Relaxed structures: Fm-3m Au(111) on Cmc21 Mg2PN3(100)

15 cells of Au(111) on 4 of Mg2PN3(100), with [1-32] along [01-1]; the film is strained by +1.0% and −4.7% in the plane and +2.5% along its normal. The learned potential PET-MAD placed the film on the substrate, for up to three pairs of terminations. DFT then relaxed up to 6 Å on each side of the interface, with the rest of the substrate held and the rest of the film rigid, and the same atoms of each slab alone.

The interface (Au75Mg64N96P32), relaxed in r2SCAN+rVV10:
267
Lattice="4.6866 5.6369 0 -9.3732 11.2738 0 0 0 43.2" pbc="T T F"
Mg 0.037 3.744 6.589
Mg -2.306 7.534 6.588
Mg 2.381 7.534 6.588
Mg -4.649 9.381 6.589
Mg 0.037 9.381 6.589
Mg -6.992 13.171 6.588
Mg -2.306 13.171 6.588
Mg -4.649 15.018 6.589
N -0.215 1.73 6.692
N -2.558 3.909 6.694
N 2.129 3.909 6.694
N -4.902 7.367 6.692
N -0.215 7.367 6.692
N -7.244 9.546 6.694
N -2.558 9.546 6.694
N -4.902 13.004 6.692
P 0.104 0.933 8.059
P -2.24 4.706 8.061
P 2.447 4.706 8.061
N -0.573 5.025 8.084
N 4.113 5.025 8.084
N -2.916 6.251 8.083
N 1.771 6.251 8.083
P -4.583 6.57 8.059
P 0.104 6.57 8.059
P -6.926 10.343 8.061
P -2.24 10.343 8.061
N -5.26 10.662 8.084
N -0.573 10.662 8.084
N -7.603 11.888 8.083
N -2.916 11.888 8.083
P -4.583 12.207 8.059
N -0.231 1.713 9.448
N -2.575 3.925 9.449
N 2.111 3.925 9.449
N -4.918 7.35 9.448
N -0.231 7.35 9.448
N -7.262 9.562 9.449
N -2.575 9.562 9.449
N -4.917 12.987 9.448
Mg -0.009 3.761 9.675
Mg -2.352 7.513 9.677
Mg 2.335 7.513 9.677
Mg -4.696 9.398 9.675
Mg -0.009 9.398 9.675
Mg -7.039 13.15 9.677
Mg -2.352 13.15 9.677
Mg -4.696 15.035 9.675
Mg -0.007 0.936 11.351
Mg -2.35 4.701 11.351
Mg 2.336 4.701 11.351
Mg -4.694 6.573 11.351
Mg -0.007 6.573 11.351
Mg -7.037 10.338 11.351
Mg -2.35 10.338 11.351
Mg -4.694 12.21 11.351
N -0.237 4.527 11.573
N -2.58 6.746 11.573
N 2.107 6.747 11.573
N -4.923 10.164 11.573
N -0.237 10.164 11.573
N -7.266 12.383 11.573
N -2.58 12.383 11.573
N -4.923 15.801 11.573
N -0.58 2.199 12.936
N 1.763 3.438 12.936
P 0.101 3.732 12.936
P -2.243 7.542 12.936
P 2.444 7.542 12.936
N -5.267 7.836 12.936
N -0.58 7.836 12.936
N -2.923 9.075 12.936
N 1.763 9.075 12.936
P -4.586 9.368 12.936
P 0.101 9.368 12.936
P -6.929 13.179 12.936
P -2.243 13.179 12.936
N -5.267 13.472 12.936
N -2.923 14.712 12.936
P -4.586 15.005 12.936
N -0.237 4.527 14.299
N -2.58 6.746 14.299
N 2.107 6.747 14.299
N -4.923 10.164 14.299
N -0.237 10.164 14.299
N -7.266 12.383 14.299
N -2.58 12.383 14.299
N -4.923 15.801 14.299
Mg -0.007 0.936 14.521
Mg -2.35 4.701 14.521
Mg 2.336 4.701 14.521
Mg -4.694 6.573 14.521
Mg -0.007 6.573 14.521
Mg -7.037 10.338 14.521
Mg -2.35 10.338 14.521
Mg -4.694 12.21 14.521
Mg -0.007 3.755 16.2
Mg -2.35 7.519 16.2
Mg 2.336 7.519 16.2
Mg -4.694 9.392 16.2
Mg -0.007 9.392 16.2
Mg -7.037 13.156 16.2
Mg -2.35 13.156 16.2
Mg -4.694 15.029 16.2
N -0.237 1.709 16.422
N -2.58 3.928 16.422
N 2.107 3.928 16.422
N -4.923 7.346 16.422
N -0.237 7.346 16.422
N -7.266 9.565 16.422
N -2.58 9.565 16.422
N -4.923 12.983 16.422
P 0.101 0.913 17.785
P -2.243 4.724 17.785
P 2.444 4.724 17.785
N -0.58 5.017 17.785
N 4.107 5.017 17.785
N -2.923 6.257 17.785
N 1.763 6.257 17.785
P -4.586 6.55 17.785
P 0.101 6.55 17.785
P -6.929 10.361 17.785
P -2.243 10.361 17.785
N -5.267 10.654 17.785
N -0.58 10.654 17.785
N -7.61 11.894 17.785
N -2.923 11.894 17.785
P -4.586 12.187 17.785
N -0.237 1.709 19.148
N -2.58 3.928 19.148
N 2.107 3.928 19.148
N -4.923 7.346 19.148
N -0.237 7.346 19.148
N -7.266 9.565 19.148
N -2.58 9.565 19.148
N -4.923 12.983 19.148
Mg -0.015 3.755 19.375
Mg -2.351 7.52 19.359
Mg 2.33 7.519 19.373
Mg -4.693 9.389 19.357
Mg -0.015 9.394 19.381
Mg -7.042 13.153 19.378
Mg -2.349 13.16 19.36
Mg -4.691 15.024 19.361
Mg -0.022 0.935 21.076
Mg -2.373 4.682 21.087
Mg 2.343 4.704 21.066
Mg -4.686 6.577 21.057
Mg -0.029 6.559 21.061
Mg -7.037 10.329 21.057
Mg -2.359 10.345 21.06
Mg -4.688 12.212 21.062
N -2.565 6.736 21.233
N -4.916 10.162 21.231
N -2.576 12.4 21.245
N -4.91 15.785 21.249
N -0.245 4.505 21.289
N 2.11 6.764 21.287
N -0.229 10.158 21.316
N -7.268 12.381 21.301
P -2.276 7.509 22.63
N -5.263 7.85 22.624
N -2.925 9.055 22.61
P -4.58 9.379 22.609
P -2.231 13.179 22.625
P -4.577 15.023 22.645
N -0.584 2.194 22.686
N 1.766 3.438 22.658
P 0.101 3.725 22.667
P 2.437 7.533 22.681
N -0.599 7.8 22.657
N 1.742 9.064 22.718
P 0.076 9.325 22.671
P -6.914 13.194 22.651
N -5.258 13.477 22.662
N -2.913 14.716 22.659
N -2.675 6.666 23.935
N -4.887 10.248 23.931
N -0.241 4.567 24.003
N 2.088 6.662 23.993
N -0.349 10.146 24.023
N -2.532 12.327 23.955
N -7.288 12.352 24.003
N -4.938 15.864 23.955
Mg -0.006 6.585 24.246
Mg -2.495 10.281 24.248
Mg -0.028 0.935 24.27
Mg -2.321 4.698 24.288
Mg 2.363 4.654 24.253
Mg -4.804 6.59 24.254
Mg -6.966 10.296 24.259
Mg -4.603 12.27 24.255
Au -0.199 9.088 26.006
Au -6.854 13.284 26.043
Au 0.631 4.197 26.496
Au 1.646 6.921 26.575
Au -5.89 8.371 26.692
Au -3.033 8.795 26.725
Au 3.449 4.548 26.835
Au -1.191 6.577 26.789
Au -4.97 10.996 26.821
Au -2.12 11.397 26.848
Au -4.08 13.622 26.754
Au -0.255 1.582 26.891
Au -2.179 3.929 26.903
Au -4.018 6.16 26.896
Au -7.769 10.588 26.881
Au 1.125 2.718 29.128
Au 0.187 7.608 29.074
Au -0.753 4.951 29.22
Au 2.002 5.342 29.166
Au -7.332 9.059 29.248
Au -4.521 9.434 29.243
Au -1.693 9.799 29.195
Au -6.433 11.734 29.202
Au -3.626 12.074 29.249
Au -5.476 14.326 29.241
Au -1.718 2.32 29.262
Au -3.606 4.572 29.273
Au -5.488 6.821 29.254
Au -2.633 7.204 29.261
Au -9.229 11.336 29.277
Au -0.412 3.355 31.643
Au 2.4 3.731 31.643
Au -2.287 5.61 31.643
Au 0.525 5.985 31.643
Au 3.337 6.361 31.643
Au -4.162 7.864 31.643
Au -1.35 8.24 31.643
Au 1.462 8.616 31.643
Au -6.036 10.119 31.643
Au -3.224 10.495 31.643
Au -0.412 10.871 31.643
Au -7.911 12.374 31.643
Au -5.099 12.75 31.643
Au -2.287 13.126 31.643
Au -4.162 15.38 31.643
Au -0.098 1.731 34.079
Au -1.973 3.985 34.079
Au 0.839 4.361 34.079
Au 3.651 4.737 34.079
Au -3.847 6.24 34.079
Au -1.036 6.616 34.079
Au 1.776 6.992 34.079
Au -5.722 8.495 34.079
Au -2.91 8.871 34.079
Au -0.098 9.246 34.079
Au -7.597 10.75 34.079
Au -4.785 11.126 34.079
Au -1.973 11.501 34.079
Au -6.659 13.38 34.079
Au -3.847 13.756 34.079
Au -1.653 2.361 36.581
Au 1.159 2.736 36.581
Au -3.527 4.615 36.581
Au -0.715 4.991 36.581
Au 2.097 5.367 36.581
Au -5.402 6.87 36.581
Au -2.59 7.246 36.581
Au 0.222 7.622 36.581
Au -7.277 9.125 36.581
Au -4.465 9.501 36.581
Au -1.653 9.877 36.581
Au -9.151 11.38 36.581
Au -6.339 11.755 36.581
Au -3.527 12.131 36.581
Au -5.402 14.386 36.581

The strained slab of Fm-3m Au(111) alone (Au75), relaxed in r2SCAN+rVV10:
75
Lattice="4.6866 5.6369 0 -9.3732 11.2738 0 0 0 23.04" pbc="T T F"
Au -0.233 1.615 6.62
Au -2.107 3.869 6.619
Au 0.705 4.245 6.619
Au 3.517 4.621 6.619
Au -3.982 6.124 6.619
Au -1.17 6.5 6.619
Au 1.642 6.876 6.619
Au -5.856 8.379 6.619
Au -3.045 8.755 6.619
Au -0.233 9.13 6.618
Au -7.731 10.634 6.62
Au -4.919 11.009 6.618
Au -2.107 11.385 6.618
Au -6.794 13.264 6.618
Au -3.982 13.64 6.619
Au -1.734 2.272 9.104
Au 1.079 2.648 9.103
Au -3.608 4.527 9.103
Au -0.796 4.902 9.104
Au 2.016 5.278 9.104
Au -5.483 6.781 9.104
Au -2.671 7.157 9.104
Au 0.141 7.533 9.103
Au -7.357 9.036 9.104
Au -4.545 9.412 9.104
Au -1.733 9.788 9.103
Au -9.232 11.291 9.104
Au -6.42 11.667 9.103
Au -3.608 12.042 9.104
Au -5.483 14.297 9.103
Au -0.46 3.306 11.523
Au 2.352 3.682 11.523
Au -2.335 5.561 11.523
Au 0.477 5.936 11.523
Au 3.289 6.312 11.523
Au -4.21 7.815 11.523
Au -1.398 8.191 11.523
Au 1.414 8.567 11.523
Au -6.084 10.07 11.523
Au -3.272 10.446 11.523
Au -0.46 10.822 11.523
Au -7.959 12.325 11.523
Au -5.147 12.701 11.523
Au -2.335 13.077 11.523
Au -4.21 15.331 11.523
Au -0.146 1.682 13.959
Au -2.021 3.936 13.959
Au 0.791 4.312 13.959
Au 3.603 4.688 13.959
Au -3.895 6.191 13.959
Au -1.083 6.567 13.959
Au 1.728 6.943 13.959
Au -5.77 8.446 13.959
Au -2.958 8.822 13.959
Au -0.146 9.198 13.959
Au -7.645 10.701 13.959
Au -4.833 11.077 13.959
Au -2.021 11.452 13.959
Au -6.707 13.331 13.959
Au -3.895 13.707 13.959
Au -1.701 2.312 16.46
Au 1.111 2.687 16.46
Au -3.575 4.566 16.46
Au -0.763 4.942 16.46
Au 2.049 5.318 16.46
Au -5.45 6.821 16.46
Au -2.638 7.197 16.46
Au 0.174 7.573 16.46
Au -7.325 9.076 16.46
Au -4.513 9.452 16.46
Au -1.701 9.828 16.46
Au -9.199 11.331 16.46
Au -6.387 11.707 16.46
Au -3.575 12.082 16.46
Au -5.45 14.337 16.46
